Relaxed surfaces of BiCo3Ni12 (P4/mmm)

Miller indices refer to the conventional cell with roughly a = 7.2 Å, c = 3.6 Å. A slab's termination, or an adsorbate's site, needn't be the most stable one. Unless it was free, the lattice is the bulk crystal's, which may come from another functional.

A (221) slab (5 Bi, 15 Co and 60 Ni atoms, net moment 70.3 μB), relaxed in r2SCAN:
80
Lattice="10.1269 0 0 5.1124 8.7417 0 0 0 22.926" pbc="T T F"
Bi 10.097 5.792 6.698
Ni 8.857 3.462 7.337
Ni 6.214 3.564 7.322
Ni 7.46 5.898 7.337
Co 2.458 1.41 7.421
Ni 4.999 1.412 7.417
Co 7.57 1.394 7.419
Ni 3.743 3.602 7.417
Co 5.025 5.831 7.419
Ni 10.087 1.379 7.464
Ni 11.412 3.528 7.458
Ni 12.712 5.789 7.467
Ni 6.283 8.011 7.464
Ni 13.926 7.988 7.479
Ni 8.806 8.07 7.458
Ni 11.415 8.051 7.467
Ni 6.281 2.02 9.325
Ni 3.681 2.112 9.332
Ni 4.914 4.402 9.325
Ni 8.872 2.046 9.444
Ni 11.323 2.135 9.428
Ni 10.215 4.344 9.435
Bi 7.585 4.351 9.394
Co 12.613 4.356 9.375
Ni 11.384 6.53 9.449
Ni 13.876 6.546 9.449
Ni 6.245 6.626 9.444
Ni 8.907 6.624 9.435
Ni 7.559 8.697 9.428
Co 10.127 8.689 9.375
Ni 12.656 8.673 9.449
Co 15.164 8.698 9.412
Ni 1.13 0.648 11.382
Ni 3.747 0.553 11.372
Ni 2.369 2.956 11.372
Ni 6.328 0.587 11.463
Ni 8.792 0.654 11.468
Bi 5.015 2.876 11.463
Co 10.078 2.876 11.463
Ni 8.899 5.105 11.544
Ni 11.364 5.099 11.458
Ni 3.701 5.166 11.463
Co 7.571 7.247 11.463
Ni 10.138 7.235 11.458
Co 12.634 7.247 11.463
Ni 5.003 7.259 11.468
Ni 7.66 2.797 11.554
Ni 6.282 5.2 11.554
Bi 2.444 1.402 13.532
Ni 9.941 1.409 13.491
Ni 8.832 3.618 13.498
Ni 11.284 3.707 13.482
Ni 7.582 5.798 13.498
Co 10.105 5.796 13.514
Ni 12.612 5.821 13.477
Ni 6.235 7.87 13.491
Ni 8.896 7.869 13.482
Ni 11.392 7.948 13.477
Ni 13.884 7.964 13.477
Ni 5.115 1.351 13.601
Co 7.543 1.397 13.551
Ni 6.348 3.641 13.594
Ni 3.748 3.733 13.601
Co 5.014 5.806 13.551
Ni 11.342 6.506 15.447
Ni 6.286 2.151 15.509
Ni 8.744 2.225 15.468
Ni 5.03 4.341 15.509
Co 7.571 4.343 15.505
Ni 10.069 4.374 15.463
Co 12.586 4.359 15.507
Ni 6.335 6.425 15.468
Ni 13.853 6.444 15.459
Ni 8.859 6.484 15.463
Co 10.117 8.664 15.507
Ni 12.556 8.705 15.459
Ni 3.815 2.188 15.604
Ni 11.299 2.291 15.589
Ni 7.682 8.597 15.589
Bi 15.171 8.702 16.228

A (100) slab (2 Bi, 6 Co and 24 Ni atoms, net moment 28.3 μB), relaxed in r2SCAN with the first 16 atoms held:
32
Lattice="3.5977 0 0 0 7.1261 0 0 0 26.8991" pbc="T T F"
Co 0 0 10.793
Ni 1.799 1.813 10.793
Co 0 3.563 10.793
Ni 1.799 5.313 10.793
Ni 1.799 0 12.402
Ni 0 1.873 12.483
Ni 1.799 3.563 12.543
Ni 0 5.253 12.483
Bi 0 0 14.356
Ni 1.799 1.955 14.356
Co 0 3.563 14.356
Ni 1.799 5.172 14.356
Ni 0 1.873 16.229
Ni 1.799 3.563 16.169
Ni 0 5.253 16.229
Ni 1.799 0 16.311
Bi 0 0 6.732
Ni 1.799 1.893 7.455
Co 0 3.563 7.453
Ni 1.799 5.233 7.455
Ni 1.799 0 9.096
Ni 0 1.77 9.108
Ni 1.799 3.563 9.148
Ni 0 5.356 9.108
Ni 1.799 1.807 17.916
Ni 1.799 5.319 17.916
Co 0 0 17.961
Co 0 3.563 17.985
Ni 1.799 0 19.513
Ni 0 1.774 19.527
Ni 1.799 3.563 19.545
Ni 0 5.352 19.527

A (101) slab (4 Bi, 12 Co and 48 Ni atoms, net moment 56.7 μB), relaxed in r2SCAN with the first 20 atoms held:
64
Lattice="7.1261 0 0 0 7.9828 0 0 0 27.251" pbc="T T F"
Ni 3.563 5.672 12.019
Ni 0 5.798 11.955
Ni 1.873 1.571 12.074
Ni 5.253 1.571 12.074
Co 0 0.062 12.836
Co 3.563 0.062 12.836
Ni 1.955 4.053 12.836
Ni 5.172 4.053 12.836
Ni 1.873 6.536 13.598
Ni 5.253 6.536 13.598
Ni 0 2.309 13.717
Ni 3.563 2.435 13.653
Ni 1.813 0.873 14.442
Ni 5.313 0.873 14.442
Bi 0 4.864 14.442
Co 3.563 4.864 14.442
Ni 3.563 7.293 15.231
Ni 0 7.42 15.167
Ni 1.873 3.192 15.286
Ni 5.253 3.192 15.286
Ni 0 7.057 7.482
Ni 3.563 7.287 7.487
Bi 0 1.759 7.608
Co 3.563 1.569 8.218
Ni 1.843 5.715 8.211
Ni 5.283 5.715 8.211
Ni 0 4.23 8.711
Ni 1.785 0.044 8.877
Ni 5.341 0.044 8.877
Ni 3.563 4.053 8.921
Ni 1.844 2.436 9.534
Ni 5.283 2.436 9.534
Co 0 6.414 9.663
Co 3.563 6.474 9.663
Ni 0 0.73 10.438
Ni 1.883 4.893 10.441
Ni 5.243 4.893 10.441
Ni 3.563 0.84 10.477
Bi 0 3.238 11.2
Co 3.563 3.206 11.187
Ni 1.805 7.252 11.252
Ni 5.321 7.252 11.252
Co 3.563 1.618 16.001
Co 0 1.661 16.047
Ni 1.861 5.705 16.092
Ni 5.265 5.705 16.092
Ni 1.776 0.065 16.726
Ni 5.35 0.065 16.726
Ni 3.563 4.049 16.782
Ni 0 4.03 16.915
Ni 1.776 2.419 17.547
Ni 5.35 2.419 17.547
Co 3.563 6.394 17.634
Ni 0 0.752 18.304
Ni 3.563 0.79 18.274
Ni 1.853 4.762 18.354
Ni 5.273 4.762 18.354
Ni 1.804 7.222 18.93
Ni 5.322 7.222 18.93
Co 3.563 3.111 19.043
Co 0 3.09 19.102
Ni 1.794 1.547 19.702
Ni 5.332 1.547 19.702
Bi 0 5.7 20.032

A (211) slab (5 Bi, 15 Co and 60 Ni atoms, net moment 71 μB), relaxed in r2SCAN with the first 32 atoms held:
80
Lattice="7.9828 0 0 -3.2428 9.5937 0 0 0 25.8429" pbc="T T F"
Ni -0.174 9.427 10.747
Ni 2.311 2.182 10.828
Ni 0.563 6.936 10.781
Ni 1.447 4.495 10.869
Ni 0.749 0.354 11.414
Co -0.062 2.729 11.435
Co -1.683 7.526 11.435
Ni -0.873 5.104 11.456
Ni 6.412 0.963 12.001
Ni 5.548 3.276 12.042
Ni 4.79 5.625 12.123
Ni 4.053 8.116 12.09
Ni 3.929 1.534 12.512
Co 3.119 3.804 12.628
Bi 1.497 8.601 12.628
Ni 2.308 6.074 12.744
Ni 1.447 1.983 13.133
Ni 0.689 4.332 13.214
Ni -1.058 9.086 13.166
Ni -0.174 6.645 13.255
Co 7.921 0.082 13.821
Ni 7.11 2.504 13.8
Co 6.299 4.879 13.821
Ni 5.489 7.254 13.842
Ni 4.79 3.114 14.387
Ni 3.926 5.426 14.428
Ni 5.674 0.672 14.475
Ni 3.169 7.775 14.509
Ni 2.308 3.684 14.898
Bi 3.119 1.157 15.014
Co 1.497 5.954 15.014
Ni 0.687 8.224 15.129
Bi 4.477 4.248 7.055
Ni -0.102 1.395 7.486
Ni -0.9 3.766 7.531
Ni -1.681 6.22 7.496
Ni -2.508 8.636 7.455
Ni 3.937 6.839 7.828
Ni 5.544 1.887 8.013
Co 3.139 9.155 7.954
Ni 2.223 4.781 8.426
Ni 1.428 7.314 8.414
Ni 3.945 0.088 8.505
Ni 3.131 2.421 8.548
Co 1.584 0.646 8.989
Co -0.024 5.388 9
Ni 0.749 2.977 9.1
Ni -0.865 7.834 9.052
Ni 7.167 1.162 9.714
Ni 6.357 3.526 9.744
Ni 5.661 5.903 9.702
Ni 4.797 8.416 9.67
Co 4.729 1.675 10.231
Bi 3.121 6.43 10.235
Ni 2.286 8.973 10.156
Ni 3.987 3.95 10.266
Ni -0.078 4.097 15.526
Ni 0.615 1.734 15.567
Ni -0.91 6.457 15.564
Ni -1.781 8.79 15.595
Ni 5.512 4.629 16.118
Co 6.304 2.259 16.204
Co 4.687 6.982 16.213
Ni 3.892 9.407 16.161
Ni 3.081 5.179 16.736
Ni 3.918 2.828 16.847
Ni 2.279 7.533 16.819
Ni 4.75 0.291 16.909
Ni 0.684 5.718 17.257
Ni 2.269 0.822 17.449
Co -0.13 8.073 17.351
Ni -0.104 1.402 17.85
Ni -0.891 3.849 17.826
Ni -1.675 6.244 17.838
Ni -2.492 8.581 17.87
Bi 1.71 3.377 18.335
Ni 5.598 2.004 18.372
Co 4.82 4.422 18.354
Ni 3.98 6.764 18.375
Co 3.185 9.158 18.404

A (111) slab (4 Bi, 12 Co and 48 Ni atoms, net moment 57.1 μB), relaxed in r2SCAN with the first 24 atoms held:
64
Lattice="7.9828 0 0 1.6214 7.8164 0 0 0 25.5277" pbc="T T F"
Ni 2.311 0.285 10.952
Ni 0.749 2.205 10.952
Ni 7.295 4.156 11.036
Ni 5.551 6.299 11.036
Ni 6.412 1.804 11.697
Bi 4.74 3.858 11.697
Ni 3.068 5.912 11.697
Co 9.542 7.766 11.697
Ni 3.929 1.416 12.358
Ni 2.184 3.56 12.358
Ni 8.731 5.511 12.442
Ni 7.169 7.43 12.442
Ni 1.447 1.178 13.086
Co 7.921 3.198 13.161
Ni 6.412 5.218 13.236
Co 4.74 7.106 13.161
Ni 7.11 0.885 13.88
Ni 2.311 6.782 13.88
Ni 5.674 2.836 13.964
Ni 3.929 4.98 13.964
Ni 4.79 0.484 14.625
Bi 3.119 2.538 14.625
Ni 1.447 4.592 14.625
Co 7.921 6.446 14.625
Bi 6.406 5.213 7.236
Co 6.34 1.875 7.519
Ni 4.492 3.656 7.532
Co 3.124 5.827 7.519
Ni 9.484 7.718 7.566
Ni 3.86 1.491 8.191
Ni 2.244 3.477 8.191
Ni 8.794 5.484 8.207
Ni 7.156 7.497 8.207
Co 1.473 1.199 8.729
Ni 7.914 3.2 8.845
Ni 4.74 7.099 8.845
Ni 5.558 2.81 9.489
Ni 3.88 4.871 9.489
Ni 7.14 0.914 9.591
Ni 2.346 6.805 9.591
Co 4.74 0.576 10.232
Ni 3.041 2.475 10.204
Co 1.527 4.524 10.232
Ni 7.933 6.456 10.335
Ni 2.272 0.164 15.324
Ni 0.622 2.191 15.324
Ni 7.156 4.197 15.322
Ni 5.563 6.155 15.322
Ni 9.509 7.739 15.967
Co 6.323 1.877 16.071
Ni 4.82 3.923 16.069
Co 3.122 5.81 16.071
Ni 8.741 5.522 16.772
Ni 7.183 7.437 16.772
Ni 4.049 1.537 16.887
Ni 2.327 3.652 16.887
Ni 7.949 3.276 17.414
Co 6.406 5.214 17.393
Ni 4.822 7.118 17.414
Ni 7.284 1.009 17.971
Ni 5.666 3.004 18.038
Ni 4.092 4.938 18.038
Ni 2.468 6.927 17.971
Bi 1.91 1.554 18.486

A (110) slab (3 Bi, 9 Co and 36 Ni atoms, net moment 42.3 μB), relaxed in r2SCAN with the first 16 atoms held:
48
Lattice="3.5977 0 0 0 10.0778 0 0 0 28.3393" pbc="T T F"
Ni 1.799 3.801 12.269
Ni 1.799 6.276 12.269
Ni 1.799 1.382 12.414
Ni 1.799 8.696 12.414
Ni 0 5.039 13.422
Co 0 2.519 13.551
Co 0 7.558 13.551
Ni 0 0 13.68
Ni 1.799 3.657 14.688
Ni 1.799 6.421 14.688
Ni 1.799 1.237 14.833
Ni 1.799 8.84 14.833
Co 0 0 16.07
Ni 0 2.391 16.07
Bi 0 5.039 16.07
Ni 0 7.687 16.07
Ni 1.799 1.298 7.381
Ni 1.799 8.78 7.381
Ni 1.799 3.782 7.486
Ni 1.799 6.296 7.486
Ni 0 0 8.353
Co 0 2.545 8.417
Co 0 7.532 8.417
Ni 0 5.039 8.589
Ni 1.799 1.412 9.686
Ni 1.799 8.666 9.686
Ni 1.799 3.819 9.823
Ni 1.799 6.259 9.823
Bi 0 0 11.013
Ni 0 2.65 11.041
Co 0 5.039 11.032
Ni 0 7.428 11.041
Ni 1.799 1.221 17.307
Ni 1.799 8.856 17.307
Ni 1.799 3.631 17.425
Ni 1.799 6.447 17.425
Ni 0 0 18.546
Co 0 2.475 18.586
Co 0 7.603 18.586
Ni 0 5.039 18.652
Ni 1.799 1.289 19.771
Ni 1.799 8.789 19.771
Ni 1.799 3.793 19.852
Ni 1.799 6.285 19.852
Ni 0 2.6 20.89
Co 0 5.039 20.947
Ni 0 7.478 20.89
Bi 0 0 21.477

A (111) slab (4 Bi, 12 Co and 48 Ni atoms, net moment 56.9 μB), relaxed in r2SCAN:
64
Lattice="7.9828 0 0 1.6214 7.8164 0 0 0 26.1719" pbc="T T F"
Co 4.547 7.163 7.519
Ni 1.415 1.154 7.584
Bi 7.657 6.214 7.711
Ni 7.072 0.878 8.218
Ni 5.407 2.796 8.17
Ni 3.86 4.787 8.155
Ni 2.297 6.729 8.179
Co 3.07 2.49 8.725
Ni 4.669 0.602 8.776
Ni 1.578 4.432 8.796
Ni 7.166 4.076 9.312
Ni 5.512 6.154 9.377
Ni 0.714 2.232 9.539
Ni 2.304 0.292 9.588
Ni 4.648 3.777 10.147
Co 6.347 1.914 10.173
Co 3.158 5.811 10.183
Ni 9.548 7.779 10.267
Ni 3.913 1.562 10.928
Ni 2.326 3.492 10.92
Ni 8.87 5.51 10.879
Ni 7.198 7.56 10.888
Bi 6.381 5.165 11.581
Co 1.522 1.246 11.665
Ni 8.009 3.135 11.665
Ni 4.706 7.2 11.677
Ni 5.543 2.752 12.293
Ni 3.833 4.864 12.296
Ni 7.149 0.932 12.356
Ni 2.37 6.814 12.354
Ni 3.078 2.503 13.04
Co 4.743 0.605 13.093
Co 1.562 4.513 13.079
Ni 8.025 6.53 13.132
Ni 2.326 0.282 13.818
Ni 0.754 2.224 13.816
Ni 7.28 4.166 13.879
Ni 5.56 6.27 13.875
Ni 6.405 1.829 14.507
Ni 3.096 5.889 14.495
Co 9.572 7.798 14.507
Bi 4.748 3.836 14.591
Ni 8.777 5.52 15.243
Ni 3.905 1.469 15.293
Ni 2.236 3.522 15.284
Ni 7.21 7.466 15.252
Ni 1.545 1.266 15.905
Co 7.938 3.209 15.999
Ni 6.459 5.251 16.024
Co 4.77 7.123 15.988
Ni 7.15 0.973 16.633
Ni 2.365 6.838 16.583
Ni 3.956 4.887 16.795
Ni 5.655 2.847 16.86
Ni 4.82 0.573 17.376
Ni 1.581 4.585 17.396
Co 8.04 6.534 17.447
Ni 2.424 0.336 17.993
Ni 0.822 2.289 17.954
Ni 7.265 4.308 18.001
Ni 5.63 6.228 18.017
Bi 3.461 2.799 18.461
Ni 0.08 0.067 18.588
Co 3.164 6.037 18.653
